Relaxed surfaces of GaAlNi2 (Fm-3m)

Miller indices refer to the conventional cell with roughly a = 5.7 Å. A slab's termination, or an adsorbate's site, needn't be the most stable one. Unless it was free, the lattice is the bulk crystal's, which may come from another functional.

A (110) slab (5 Al, 5 Ga and 10 Ni atoms), relaxed in r2SCAN:
20
Lattice="4.0569 0 0 0 5.7373 0 0 0 22.0937" pbc="T T F"
Ga 0 0 6.854
Al 0 2.869 6.918
Ni 2.028 1.417 7.089
Ni 2.028 4.32 7.089
Al 2.028 0 9.019
Ni 0 1.431 9.045
Ga 2.028 2.869 9.006
Ni 0 4.306 9.045
Ga 0 0 11.047
Ni 2.028 1.441 11.047
Al 0 2.869 11.047
Ni 2.028 4.296 11.047
Ni 0 1.431 13.048
Ni 0 4.306 13.048
Al 2.028 0 13.075
Ga 2.028 2.869 13.088
Ni 2.028 1.417 15.005
Ni 2.028 4.32 15.005
Ga 0 0 15.24
Al 0 2.869 15.175

A (110) slab with H added as an adsorbate (10 Al, 10 Ga, 1 H and 20 Ni atoms), relaxed in r2SCAN with the first 24 atoms held:
41
Lattice="4.0569 5.7373 0 -4.0569 5.7373 0 0 0 22.0937" pbc="T T F"
Ga 0 0 5.604
Ga 0 5.737 5.604
Al 0 2.869 5.668
Al 0 8.606 5.668
Ni -2.028 4.32 5.839
Ni 2.028 4.32 5.839
Ni -2.028 7.155 5.839
Ni 2.028 7.155 5.839
Ni 0 1.431 7.795
Ga -2.028 2.869 7.756
Ga 2.028 2.869 7.756
Ni 0 4.306 7.795
Al -2.028 5.737 7.769
Al 2.028 5.737 7.769
Ni 0 7.169 7.795
Ni 0 10.043 7.795
Ga 0 0 9.797
Al 0 2.869 9.797
Ni -2.028 4.296 9.797
Ni 2.028 4.296 9.797
Ga 0 5.737 9.797
Ni -2.028 7.178 9.797
Ni 2.028 7.178 9.797
Al 0 8.606 9.797
Ni 0.005 1.437 11.821
Ga -2.026 2.869 11.8
Ni 0.005 4.3 11.821
Al -2.025 5.719 11.842
Al 2.032 5.756 11.842
Ni 0.003 7.171 11.824
Ga -2.023 8.606 11.849
Ni 0.003 10.041 11.824
Ni -2.037 4.224 13.794
Ni 2.023 4.374 13.768
Ni -2.034 7.1 13.768
Ni 2.019 7.251 13.794
Al 0.082 2.869 13.909
Al -0.085 8.606 13.912
Ga 0 5.743 14.001
Ga 0 11.469 14.001
H -1.705 2.869 14.739

A (110) slab with CH3 added as an adsorbate (10 Al, 1 C, 10 Ga, 3 H and 20 Ni atoms), relaxed in r2SCAN with the first 24 atoms held:
44
Lattice="4.0569 5.7373 0 -4.0569 5.7373 0 0 0 22.0937" pbc="T T F"
Ga 0 0 5.604
Ga 0 5.737 5.604
Al 0 2.869 5.668
Al 0 8.606 5.668
Ni -2.028 4.32 5.839
Ni 2.028 4.32 5.839
Ni -2.028 7.155 5.839
Ni 2.028 7.155 5.839
Ni 0 1.431 7.795
Ga -2.028 2.869 7.756
Ga 2.028 2.869 7.756
Ni 0 4.306 7.795
Al -2.028 5.737 7.769
Al 2.028 5.737 7.769
Ni 0 7.169 7.795
Ni 0 10.043 7.795
Ga 0 0 9.797
Al 0 2.869 9.797
Ni -2.028 4.296 9.797
Ni 2.028 4.296 9.797
Ga 0 5.737 9.797
Ni -2.028 7.178 9.797
Ni 2.028 7.178 9.797
Al 0 8.606 9.797
Ni -0.042 1.444 11.83
Ga 1.99 2.869 11.823
Ni -0.042 4.294 11.83
Al 1.991 5.704 11.846
Al -2.065 5.771 11.846
Ni -0.039 7.17 11.812
Ga 1.992 8.606 11.832
Ni -0.039 10.042 11.812
Ni -2.052 4.364 13.749
Ni 2.005 7.11 13.749
Ni 2.012 4.226 13.825
Ni -2.045 7.248 13.825
Al -0.116 2.869 13.929
Al 0.083 8.606 13.857
Ga 4.015 5.714 13.95
Ga -0.042 5.76 13.95
C 1.341 2.869 15.508
H 1.894 3.755 15.861
H -2.162 7.72 15.861
H 0.41 2.869 16.094

A (110) slab with CH3 added as an adsorbate (10 Al, 1 C, 10 Ga, 3 H and 20 Ni atoms), relaxed in r2SCAN with the first 24 atoms held:
44
Lattice="4.0569 5.7373 0 -4.0569 5.7373 0 0 0 22.0937" pbc="T T F"
Ga 0 0 5.604
Ga 0 5.737 5.604
Al 0 2.869 5.668
Al 0 8.606 5.668
Ni -2.028 4.32 5.839
Ni 2.028 4.32 5.839
Ni -2.028 7.155 5.839
Ni 2.028 7.155 5.839
Ni 0 1.431 7.795
Ga -2.028 2.869 7.756
Ga 2.028 2.869 7.756
Ni 0 4.306 7.795
Al -2.028 5.737 7.769
Al 2.028 5.737 7.769
Ni 0 7.169 7.795
Ni 0 10.043 7.795
Ga 0 0 9.797
Al 0 2.869 9.797
Ni -2.028 4.296 9.797
Ni 2.028 4.296 9.797
Ga 0 5.737 9.797
Ni -2.028 7.178 9.797
Ni 2.028 7.178 9.797
Al 0 8.606 9.797
Al -2.028 5.738 11.788
Al 2.029 5.736 11.788
Ni 0.001 7.157 11.761
Ga -2.022 8.606 11.845
Ga 2.022 8.606 11.849
Ni 0.001 10.055 11.761
Ni -0.001 1.474 11.896
Ni -0.001 4.263 11.897
Ni -2.042 4.367 13.712
Ni 2.038 4.361 13.711
Ni -2.019 7.114 13.71
Ni 2.015 7.109 13.711
Al -0.002 8.606 13.871
Ga -0.004 5.769 13.97
Ga -0.003 11.443 13.97
Al -0.002 2.867 14.241
C 0.006 2.88 16.247
H 0.478 1.973 16.629
H -1.012 2.933 16.637
H 0.566 3.74 16.617
